Relaxed structures from a DFT study of the etch step *InF + *O + HF(g) + H2O(g) → *InF-F + *O-H + H2O(g) (HF splitting its H-F bond over InF and O, with H2O as the proton's relay) on fluorinated bixbyite In2O3(111), with 3.4 bridging F per nm²

They can include metastable forms, forms that only their symmetry keeps from distorting, and reference structures, such as a clean host or a free molecule. Many lattices were held, and may come from another functional. Learned potentials proposed many of the starting structures, and made any amorphous part.

A slab (13 F, 3 H, 48 In and 67 O atoms), relaxed in r2SCAN+rVV10 with the first 43 atoms held:
131
Lattice="14.3236 0 0 -7.1618 12.4046 0 0 0 25" pbc="T T F"
F 4.151 0.143 6.001
F 12.12 3.526 6
F 5.206 8.733 6
F -0.077 6.39 6.285
F 1.662 9.144 6.285
F -1.592 9.274 6.285
O 3.451 6.006 6.653
O -3.689 6.41 6.653
O 0.23 12.391 6.653
O 8.844 3.03 6.839
O 5.36 3.228 6.839
O 7.274 6.145 6.839
O 10.521 0.148 6.889
O 2.026 3.216 6.889
O 8.93 9.039 6.889
In -1.907 5.341 7.19
In 3.485 8.084 7.189
In -1.586 11.382 7.19
In 3.672 1.929 7.34
In 7.034 1.99 7.258
In 10.812 2.217 7.339
In 9.079 5.097 7.258
In 5.366 5.315 7.258
In 6.993 8.256 7.339
In -0.003 8.269 7.433
In 1.715 5.209 7.535
In -3.512 8.311 7.536
In 1.789 11.287 7.535
In 0.351 2.24 7.654
In -5.401 10.977 7.654
In 5.042 11.591 7.654
O 1.878 0.639 7.798
O 12.827 1.309 7.797
O 6.772 10.455 7.797
O -0.246 4.362 8.107
O 3.502 10.012 8.106
O -3.265 10.432 8.107
O 5.278 0.785 8.201
O 11.001 4.179 8.202
O 5.2 7.438 8.201
O -1.668 7.31 8.318
O 1.661 7.307 8.317
O -0.001 10.191 8.318
O 7.322 2.26 9.335
O 5.486 4.967 9.347
O 8.743 5.243 9.363
O 10.539 1.845 9.541
O 3.49 2.375 9.529
O 7.47 8.207 9.584
O 1.948 4.882 9.71
O -3.914 8.268 9.732
O 1.954 11.623 9.714
O 0.29 2.018 9.829
O -5.572 11.156 9.817
O 5.255 11.646 9.837
In 2.066 0.883 10.145
In 12.533 1.347 10.147
In 5.428 1.314 10.209
In 10.498 4.056 10.222
In 5.591 7.076 10.214
In 6.888 10.189 10.164
In 0.008 4.136 10.307
In 3.563 10.327 10.318
In -3.565 10.355 10.28
In 7.189 4.152 10.386
In 8.747 1.178 10.459
In 3.841 4.236 10.478
In 1.794 6.926 10.478
In -2.053 7.396 10.503
In 0.231 10.461 10.507
In 8.93 6.997 10.6
O -0.288 6.243 10.795
O 1.879 9.024 10.812
O -1.635 9.517 10.847
O 3.907 0.015 10.907
O -1.926 3.389 10.931
O 5.181 9.043 10.944
O 6.862 0.036 11.124
O 3.786 6.432 11.137
O 10.832 5.923 11.216
O 5.627 3.066 11.402
O 8.895 3.329 11.425
O 7.04 6.069 11.444
O 12.64 0.935 12.293
O 1.652 0.988 12.289
O 7.162 10.475 12.312
O -4.003 10.296 12.358
O 9.096 0.769 12.463
O 0.293 3.899 12.479
O 3.36 4.09 12.489
O 3.616 10.65 12.525
O 9.101 7.405 12.732
O 1.515 6.964 12.828
O -1.828 7.582 12.855
O 0.312 10.163 12.878
In -0.291 5.985 12.993
In 2.08 9.095 13.013
In -1.688 3.005 13.1
In 5.357 9.418 13.118
In -1.968 9.639 13.118
In -3.686 12.372 13.077
In -0.002 0.002 13.156
In 3.498 6.061 13.343
In 0.112 12.322 13.33
In 1.905 2.926 13.444
In -3.52 6.322 13.441
In 10.835 0.144 13.464
In 8.91 2.754 13.452
In 5.236 3.16 13.484
In 7.211 6.352 13.523
In 8.786 9.365 13.496
O -1.926 4.963 13.771
O 3.789 8.142 13.783
O -1.848 11.611 13.763
O 6.994 2.014 13.909
O 5.45 5.246 13.942
O 3.653 1.85 14.035
O 10.874 2.214 14.01
O 8.712 4.846 14.013
O 6.938 8.37 14.072
F 0.019 1.891 14.326
F -5.573 11.473 14.344
F 5.492 11.497 14.343
F 2.121 4.775 14.638
F -3.666 9.118 14.564
F 1.946 11.876 14.657
H 8.823 4.793 15.012
F 10.443 6.539 15.43
H 9.898 5.34 16.368
O 9.321 4.55 16.527
H 8.761 4.762 17.28

A slab (13 F, 3 H, 48 In and 67 O atoms), relaxed in r2SCAN+rVV10 with the first 43 atoms held:
131
Lattice="14.3236 0 0 -7.1618 12.4046 0 0 0 25" pbc="T T F"
F 4.151 0.143 6.001
F 12.12 3.526 6
F 5.206 8.733 6
F -0.077 6.39 6.285
F 1.662 9.144 6.285
F -1.592 9.274 6.285
O 3.451 6.006 6.653
O -3.689 6.41 6.653
O 0.23 12.391 6.653
O 8.844 3.03 6.839
O 5.36 3.228 6.839
O 7.274 6.145 6.839
O 10.521 0.148 6.889
O 2.026 3.216 6.889
O 8.93 9.039 6.889
In -1.907 5.341 7.19
In 3.485 8.084 7.189
In -1.586 11.382 7.19
In 3.672 1.929 7.34
In 7.034 1.99 7.258
In 10.812 2.217 7.339
In 9.079 5.097 7.258
In 5.366 5.315 7.258
In 6.993 8.256 7.339
In -0.003 8.269 7.433
In 1.715 5.209 7.535
In -3.512 8.311 7.536
In 1.789 11.287 7.535
In 0.351 2.24 7.654
In -5.401 10.977 7.654
In 5.042 11.591 7.654
O 1.878 0.639 7.798
O 12.827 1.309 7.797
O 6.772 10.455 7.797
O -0.246 4.362 8.107
O 3.502 10.012 8.106
O -3.265 10.432 8.107
O 5.278 0.785 8.201
O 11.001 4.179 8.202
O 5.2 7.438 8.201
O -1.668 7.31 8.318
O 1.661 7.307 8.317
O -0.001 10.191 8.318
O 7.317 2.245 9.338
O 5.458 4.931 9.329
O 8.715 5.2 9.339
O 3.476 2.346 9.544
O 7.453 8.215 9.54
O 10.549 1.842 9.551
O 1.929 4.875 9.719
O -3.91 8.286 9.714
O 1.974 11.645 9.723
O 0.296 2.029 9.842
O -5.562 11.137 9.841
O 5.26 11.651 9.845
In 12.545 1.354 10.148
In 2.057 0.866 10.153
In 5.405 1.302 10.204
In 10.489 4.045 10.213
In 5.58 7.065 10.206
In 6.882 10.185 10.161
In -0.001 4.157 10.336
In -3.576 10.328 10.319
In 3.57 10.327 10.338
In 7.159 4.127 10.386
In 8.757 1.198 10.497
In 3.822 4.223 10.478
In 1.782 6.928 10.499
In 8.902 6.976 10.476
In -2.057 7.388 10.488
In 0.281 10.477 10.489
O -0.298 6.254 10.833
O 1.902 9.027 10.823
O -1.603 9.527 10.797
O -1.925 3.397 10.933
O 5.191 9.044 10.94
O -3.265 12.372 10.943
O 6.858 0.06 11.11
O 10.832 5.926 11.133
O 3.784 6.407 11.102
O 5.588 3.042 11.408
O 8.889 3.301 11.412
O 6.992 6.027 11.403
O 1.655 0.969 12.301
O 12.665 0.967 12.301
O 7.176 10.476 12.318
O 9.093 0.797 12.533
O 3.313 4.095 12.498
O 9.02 7.469 12.485
O -3.889 10.205 12.528
O 0.247 3.941 12.564
O 3.633 10.662 12.566
O 1.545 6.954 12.806
O -1.881 7.626 12.85
O 0.373 10.261 12.801
In -1.755 9.684 12.994
In -1.72 3.073 13.099
In -0.351 6.065 13.078
In 2.104 9.06 13.071
In 5.385 9.393 13.117
In -3.683 12.337 13.114
In -7.159 12.403 13.18
In 7.237 0.038 13.27
In 3.559 6.068 13.29
In 10.628 6.332 13.337
In 10.888 0.195 13.427
In 1.888 2.899 13.443
In 8.95 2.951 13.503
In 5.223 3.165 13.494
In 7.278 6.285 13.493
In 8.754 9.29 13.472
O 3.867 8.093 13.723
O -2.088 5.033 13.772
O -1.807 11.617 13.795
O 7.036 2.108 13.913
O 8.941 5.04 13.925
O 5.476 5.222 13.918
O 3.658 1.831 14.027
O 10.889 2.244 14.027
O 6.945 8.311 14.062
F -5.533 11.431 14.345
F 0.061 1.877 14.364
F 5.521 11.535 14.362
F -4.139 8.127 14.675
F 2.231 4.656 14.783
F 2.063 11.986 14.856
H 1.956 10.754 15.132
F 1.873 9.715 15.192
H 0.993 5.503 15.294
O 0.164 6.06 15.272
H -0.542 5.552 15.694

A slab (13 F, 3 H, 48 In and 67 O atoms), relaxed in r2SCAN+rVV10 with the first 43 atoms held:
131
Lattice="14.3236 0 0 -7.1618 12.4046 0 0 0 25" pbc="T T F"
F 4.151 0.143 6.001
F 12.12 3.526 6
F 5.206 8.733 6
F -0.077 6.39 6.285
F 1.662 9.144 6.285
F -1.592 9.274 6.285
O 3.451 6.006 6.653
O -3.689 6.41 6.653
O 0.23 12.391 6.653
O 8.844 3.03 6.839
O 5.36 3.228 6.839
O 7.274 6.145 6.839
O 10.521 0.148 6.889
O 2.026 3.216 6.889
O 8.93 9.039 6.889
In -1.907 5.341 7.19
In 3.485 8.084 7.189
In -1.586 11.382 7.19
In 3.672 1.929 7.34
In 7.034 1.99 7.258
In 10.812 2.217 7.339
In 9.079 5.097 7.258
In 5.366 5.315 7.258
In 6.993 8.256 7.339
In -0.003 8.269 7.433
In 1.715 5.209 7.535
In -3.512 8.311 7.536
In 1.789 11.287 7.535
In 0.351 2.24 7.654
In -5.401 10.977 7.654
In 5.042 11.591 7.654
O 1.878 0.639 7.798
O 12.827 1.309 7.797
O 6.772 10.455 7.797
O -0.246 4.362 8.107
O 3.502 10.012 8.106
O -3.265 10.432 8.107
O 5.278 0.785 8.201
O 11.001 4.179 8.202
O 5.2 7.438 8.201
O -1.668 7.31 8.318
O 1.661 7.307 8.317
O -0.001 10.191 8.318
O 7.29 2.257 9.342
O 5.458 4.952 9.349
O 8.724 5.24 9.349
O 10.534 1.833 9.529
O 3.483 2.365 9.557
O 7.478 8.215 9.566
O 1.945 4.877 9.73
O -3.908 8.274 9.734
O 1.96 11.641 9.712
O 0.291 2.021 9.83
O -5.564 11.138 9.83
O 5.26 11.646 9.832
In 2.061 0.868 10.14
In 12.53 1.351 10.138
In 6.882 10.187 10.149
In 5.409 1.308 10.218
In 10.481 4.035 10.204
In 5.622 7.075 10.197
In -0.002 4.142 10.333
In -3.573 10.329 10.312
In 3.568 10.332 10.311
In 7.168 4.152 10.385
In 8.738 1.196 10.473
In 3.821 4.228 10.533
In 1.775 6.921 10.485
In -2.055 7.378 10.505
In 0.258 10.483 10.482
In 8.927 6.996 10.581
O -0.298 6.247 10.831
O 1.89 9.024 10.788
O -1.604 9.507 10.81
O -1.934 3.382 10.923
O 5.183 9.041 10.938
O -3.261 12.377 10.923
O 6.853 0.044 11.133
O 10.827 5.91 11.15
O 3.812 6.438 11.091
O 5.564 3.083 11.419
O 8.877 3.302 11.386
O 7.046 6.07 11.43
O 12.616 0.927 12.276
O 1.645 0.966 12.267
O 7.167 10.487 12.297
O 9.085 0.818 12.483
O 0.285 3.907 12.51
O -3.909 10.213 12.476
O 3.608 10.663 12.508
O 3.291 4.185 12.619
O 9.143 7.474 12.678
O 1.578 6.945 12.784
O 0.356 10.188 12.833
O -1.872 7.586 12.904
In 2.093 9.087 12.987
In -1.799 9.649 13.007
In 14.296 0.009 13.141
In -1.698 2.993 13.095
In -0.31 6.018 13.075
In 5.361 9.439 13.106
In -3.669 12.316 13.099
In 3.659 6.184 13.227
In 0.133 12.378 13.342
In 1.878 2.836 13.418
In 10.669 6.127 13.352
In 10.811 0.157 13.463
In 8.931 2.881 13.475
In 5.237 3.173 13.515
In 7.319 6.29 13.528
In 8.705 9.379 13.487
O -1.997 4.936 13.73
O 3.8 8.194 13.811
O -1.796 11.581 13.783
O 7.015 2.073 13.913
O 8.904 4.946 13.875
O 5.492 5.258 13.922
O 3.678 1.815 13.966
O 10.877 2.208 14.033
O 6.896 8.313 14.003
F -0.023 1.852 14.317
F -5.574 11.548 14.303
F 5.483 11.475 14.326
F 1.928 11.858 14.654
F 1.858 4.152 15.125
F -4.325 9.168 15.096
H 1.071 5.041 15.211
F 0.373 5.885 15.169
O -3.625 6.837 15.455
H -3.847 7.824 15.464
H -2.772 6.69 15.879

A slab (13 F, 3 H, 48 In and 67 O atoms), relaxed in r2SCAN+rVV10 with the first 43 atoms held:
131
Lattice="14.3236 0 0 -7.1618 12.4046 0 0 0 25" pbc="T T F"
F 4.151 0.143 6.001
F 12.12 3.526 6
F 5.206 8.733 6
F -0.077 6.39 6.285
F 1.662 9.144 6.285
F -1.592 9.274 6.285
O 3.451 6.006 6.653
O -3.689 6.41 6.653
O 0.23 12.391 6.653
O 8.844 3.03 6.839
O 5.36 3.228 6.839
O 7.274 6.145 6.839
O 10.521 0.148 6.889
O 2.026 3.216 6.889
O 8.93 9.039 6.889
In -1.907 5.341 7.19
In 3.485 8.084 7.189
In -1.586 11.382 7.19
In 3.672 1.929 7.34
In 7.034 1.99 7.258
In 10.812 2.217 7.339
In 9.079 5.097 7.258
In 5.366 5.315 7.258
In 6.993 8.256 7.339
In -0.003 8.269 7.433
In 1.715 5.209 7.535
In -3.512 8.311 7.536
In 1.789 11.287 7.535
In 0.351 2.24 7.654
In -5.401 10.977 7.654
In 5.042 11.591 7.654
O 1.878 0.639 7.798
O 12.827 1.309 7.797
O 6.772 10.455 7.797
O -0.246 4.362 8.107
O 3.502 10.012 8.106
O -3.265 10.432 8.107
O 5.278 0.785 8.201
O 11.001 4.179 8.202
O 5.2 7.438 8.201
O -1.668 7.31 8.318
O 1.661 7.307 8.317
O -0.001 10.191 8.318
O 7.325 2.237 9.343
O 5.46 4.928 9.329
O 8.716 5.187 9.343
O 3.475 2.351 9.54
O 7.457 8.209 9.538
O 10.546 1.836 9.563
O 1.926 4.877 9.72
O -3.91 8.285 9.714
O 1.972 11.649 9.73
O 0.297 2.033 9.842
O -5.562 11.139 9.837
O 5.264 11.651 9.842
In 2.056 0.868 10.149
In 12.549 1.354 10.15
In 5.397 1.314 10.195
In 10.489 4.037 10.217
In 5.584 7.06 10.205
In 6.885 10.181 10.157
In -0.004 4.163 10.341
In -3.578 10.329 10.315
In 3.574 10.327 10.333
In 7.162 4.117 10.388
In 8.762 1.189 10.532
In 3.819 4.228 10.474
In 1.774 6.931 10.5
In 8.905 6.971 10.476
In -2.058 7.382 10.49
In 0.279 10.475 10.484
O -0.3 6.256 10.841
O 1.898 9.032 10.815
O -1.607 9.529 10.792
O -1.921 3.395 10.931
O 5.195 9.039 10.934
O -3.264 12.376 10.943
O 6.849 0.068 11.093
O 10.826 5.923 11.129
O 3.782 6.411 11.096
O 5.585 3.043 11.41
O 8.891 3.27 11.424
O 6.994 6.018 11.403
O 1.654 0.975 12.292
O 12.67 0.967 12.304
O 7.187 10.472 12.307
O 3.31 4.098 12.496
O 9.02 7.462 12.486
O -3.898 10.206 12.516
O 3.64 10.665 12.542
O 9.061 0.745 12.613
O 0.25 3.953 12.577
O 1.539 6.975 12.796
O 0.355 10.282 12.792
O -1.881 7.634 12.856
In -1.772 9.688 12.985
In -1.719 3.082 13.101
In -0.349 6.076 13.109
In 2.105 9.089 13.053
In 5.388 9.396 13.112
In -3.709 12.342 13.111
In 7.15 0.062 13.229
In -7.151 12.399 13.172
In 3.555 6.08 13.282
In 10.628 6.332 13.342
In 10.918 0.187 13.442
In 1.881 2.909 13.453
In 8.943 2.943 13.521
In 5.205 3.18 13.493
In 7.277 6.284 13.493
In 8.752 9.286 13.467
O -2.084 5.043 13.733
O 3.86 8.105 13.721
O -1.844 11.615 13.804
O 7.011 2.115 13.917
O 8.935 5.034 13.92
O 5.467 5.234 13.917
O 3.646 1.837 14.03
O 10.888 2.251 14.004
O 6.942 8.309 14.058
F -5.525 11.43 14.341
F 5.556 11.5 14.344
F 0.074 1.864 14.358
F -4.134 8.14 14.668
F 2.229 4.708 14.764
F 2.526 11.863 15.084
F 1.831 9.688 15.166
H 2.179 10.73 15.193
H 1.059 5.649 15.305
O 0.249 6.23 15.318
H 0.552 7.095 15.624

A slab (13 F, 3 H, 48 In and 67 O atoms), relaxed in r2SCAN+rVV10 with the first 43 atoms held:
131
Lattice="14.3236 0 0 -7.1618 12.4046 0 0 0 25" pbc="T T F"
F 4.151 0.143 6.001
F 12.12 3.526 6
F 5.206 8.733 6
F -0.077 6.39 6.285
F 1.662 9.144 6.285
F -1.592 9.274 6.285
O 3.451 6.006 6.653
O -3.689 6.41 6.653
O 0.23 12.391 6.653
O 8.844 3.03 6.839
O 5.36 3.228 6.839
O 7.274 6.145 6.839
O 10.521 0.148 6.889
O 2.026 3.216 6.889
O 8.93 9.039 6.889
In -1.907 5.341 7.19
In 3.485 8.084 7.189
In -1.586 11.382 7.19
In 3.672 1.929 7.34
In 7.034 1.99 7.258
In 10.812 2.217 7.339
In 9.079 5.097 7.258
In 5.366 5.315 7.258
In 6.993 8.256 7.339
In -0.003 8.269 7.433
In 1.715 5.209 7.535
In -3.512 8.311 7.536
In 1.789 11.287 7.535
In 0.351 2.24 7.654
In -5.401 10.977 7.654
In 5.042 11.591 7.654
O 1.878 0.639 7.798
O 12.827 1.309 7.797
O 6.772 10.455 7.797
O -0.246 4.362 8.107
O 3.502 10.012 8.106
O -3.265 10.432 8.107
O 5.278 0.785 8.201
O 11.001 4.179 8.202
O 5.2 7.438 8.201
O -1.668 7.31 8.318
O 1.661 7.307 8.317
O -0.001 10.191 8.318
O 7.319 2.251 9.332
O 5.48 4.965 9.344
O 8.738 5.245 9.353
O 10.546 1.832 9.534
O 3.486 2.375 9.528
O 7.467 8.216 9.572
O 1.945 4.885 9.713
O -3.912 8.272 9.727
O 1.953 11.623 9.723
O 0.288 2.021 9.834
O -5.57 11.156 9.823
O 5.257 11.644 9.838
In 2.067 0.884 10.147
In 12.533 1.343 10.14
In 5.435 1.313 10.209
In 10.487 4.041 10.205
In 5.594 7.074 10.217
In 6.886 10.19 10.164
In 0.006 4.141 10.304
In 3.563 10.331 10.327
In -3.563 10.355 10.289
In 7.185 4.152 10.382
In 8.751 1.179 10.477
In 3.841 4.235 10.478
In 1.797 6.929 10.482
In -2.061 7.395 10.501
In 0.23 10.461 10.518
In 8.922 7.001 10.575
O -0.293 6.248 10.802
O 1.88 9.026 10.818
O 3.911 0.016 10.907
O -1.929 3.389 10.934
O 5.18 9.043 10.944
O -1.634 9.505 10.869
O 6.873 0.041 11.141
O 3.786 6.434 11.138
O 10.847 5.9 11.177
O 5.623 3.064 11.4
O 8.892 3.292 11.376
O 7.049 6.072 11.432
O 12.624 0.933 12.295
O 1.646 0.995 12.294
O 7.152 10.481 12.317
O -3.991 10.311 12.377
O 9.113 0.821 12.499
O 0.28 3.918 12.485
O 3.358 4.096 12.489
O 3.625 10.655 12.542
O 9.143 7.472 12.665
O 1.515 6.966 12.834
O -1.884 7.537 12.886
O 0.315 10.166 12.89
In -0.305 6.007 12.991
In 2.085 9.1 13.021
In -1.671 2.982 13.069
In 5.367 9.389 13.119
In -1.98 9.618 13.138
In -3.673 12.376 13.081
In 14.316 0.003 13.161
In 3.522 6.063 13.343
In 0.127 12.346 13.343
In 1.908 2.933 13.439
In 8.919 2.875 13.45
In 10.697 6.204 13.37
In 10.828 0.16 13.495
In 5.247 3.164 13.487
In 7.31 6.279 13.531
In 8.777 9.374 13.487
O -1.917 4.94 13.843
O 3.788 8.139 13.792
O -1.834 11.604 13.769
O 7.02 2.052 13.913
O 8.941 4.947 13.863
O 5.482 5.24 13.925
O 3.658 1.853 14.029
O 6.957 8.325 14.038
O 10.894 2.256 14.086
F 0.006 1.906 14.324
F -5.581 11.478 14.348
F 5.493 11.532 14.361
F 2.124 4.768 14.641
F -3.696 9.081 14.587
F 1.95 11.881 14.681
H -2.281 4.512 15.4
F 10.57 6.491 15.568
H 10.917 3.609 15.922
H 10.832 5.525 15.957
O 11.434 4.389 16.187

A slab (13 F, 1 H, 48 In and 66 O atoms), relaxed in r2SCAN+rVV10 with the first 43 atoms held:
128
Lattice="14.3236 0 0 -7.1618 12.4046 0 0 0 25" pbc="T T F"
F 4.151 0.143 6.001
F 12.12 3.526 6
F 5.206 8.733 6
F -0.077 6.39 6.285
F 1.662 9.144 6.285
F -1.592 9.274 6.285
O 3.451 6.006 6.653
O -3.689 6.41 6.653
O 0.23 12.391 6.653
O 8.844 3.03 6.839
O 5.36 3.228 6.839
O 7.274 6.145 6.839
O 10.521 0.148 6.889
O 2.026 3.216 6.889
O 8.93 9.039 6.889
In -1.907 5.341 7.19
In 3.485 8.084 7.189
In -1.586 11.382 7.19
In 3.672 1.929 7.34
In 7.034 1.99 7.258
In 10.812 2.217 7.339
In 9.079 5.097 7.258
In 5.366 5.315 7.258
In 6.993 8.256 7.339
In -0.003 8.269 7.433
In 1.715 5.209 7.535
In -3.512 8.311 7.536
In 1.789 11.287 7.535
In 0.351 2.24 7.654
In -5.401 10.977 7.654
In 5.042 11.591 7.654
O 1.878 0.639 7.798
O 12.827 1.309 7.797
O 6.772 10.455 7.797
O -0.246 4.362 8.107
O 3.502 10.012 8.106
O -3.265 10.432 8.107
O 5.278 0.785 8.201
O 11.001 4.179 8.202
O 5.2 7.438 8.201
O -1.668 7.31 8.318
O 1.661 7.307 8.317
O -0.001 10.191 8.318
O 7.318 2.262 9.339
O 5.481 4.96 9.344
O 8.744 5.24 9.367
O 10.536 1.851 9.544
O 3.486 2.362 9.533
O 7.471 8.203 9.586
O 1.952 4.875 9.701
O -3.913 8.269 9.735
O 1.956 11.634 9.711
O 0.286 2.012 9.83
O -5.571 11.149 9.821
O 5.256 11.65 9.837
In 2.061 0.876 10.149
In 5.421 1.31 10.213
In 12.526 1.351 10.155
In 10.495 4.069 10.23
In 5.588 7.071 10.215
In 6.882 10.186 10.158
In 0.008 4.13 10.301
In -3.572 10.347 10.286
In 3.563 10.334 10.315
In 7.182 4.151 10.397
In 8.746 1.188 10.466
In 3.837 4.229 10.481
In 1.8 6.928 10.469
In -2.029 7.393 10.484
In 0.239 10.47 10.495
In 8.929 6.986 10.602
O -0.269 6.232 10.786
O 1.879 9.031 10.805
O -1.632 9.523 10.828
O 3.902 0 10.92
O -1.934 3.395 10.93
O 5.175 9.043 10.938
O 6.855 0.034 11.123
O 3.782 6.427 11.131
O 10.859 5.948 11.218
O 5.612 3.065 11.407
O 8.893 3.345 11.442
O 7.019 6.062 11.449
O 12.628 0.948 12.306
O 1.641 0.961 12.295
O 7.156 10.473 12.304
O -3.989 10.264 12.391
O 9.085 0.783 12.47
O 0.273 3.868 12.467
O 3.321 4.075 12.484
O 3.616 10.665 12.517
O 9.077 7.352 12.725
O 1.53 6.979 12.81
O -1.712 7.605 12.824
O 0.32 10.178 12.866
In -0.234 5.952 12.994
In 2.087 9.109 13.006
In -1.72 3.035 13.104
In 5.348 9.417 13.113
In -1.917 9.648 13.079
In -3.696 12.359 13.088
In 7.145 12.399 13.166
In 3.473 6.061 13.331
In 0.101 12.324 13.329
In 1.881 2.906 13.446
In -3.422 6.493 13.438
In 10.827 0.162 13.464
In 8.866 2.765 13.477
In 5.212 3.157 13.493
In 7.162 6.319 13.544
In 8.761 9.324 13.454
O -1.909 5.014 13.768
O 3.783 8.151 13.78
O -1.861 11.59 13.785
O 6.949 1.979 13.89
O 5.374 5.244 13.936
O 3.63 1.838 14.042
O 10.851 2.238 14.017
O 6.925 8.354 14.052
O 8.39 4.708 14.181
F 0.017 1.877 14.335
F -5.57 11.412 14.342
F 5.487 11.496 14.343
F -3.623 8.771 14.45
F 2.01 4.792 14.597
F 1.948 11.875 14.654
H 9.06 5.111 14.809
F 10.104 6.115 15.273
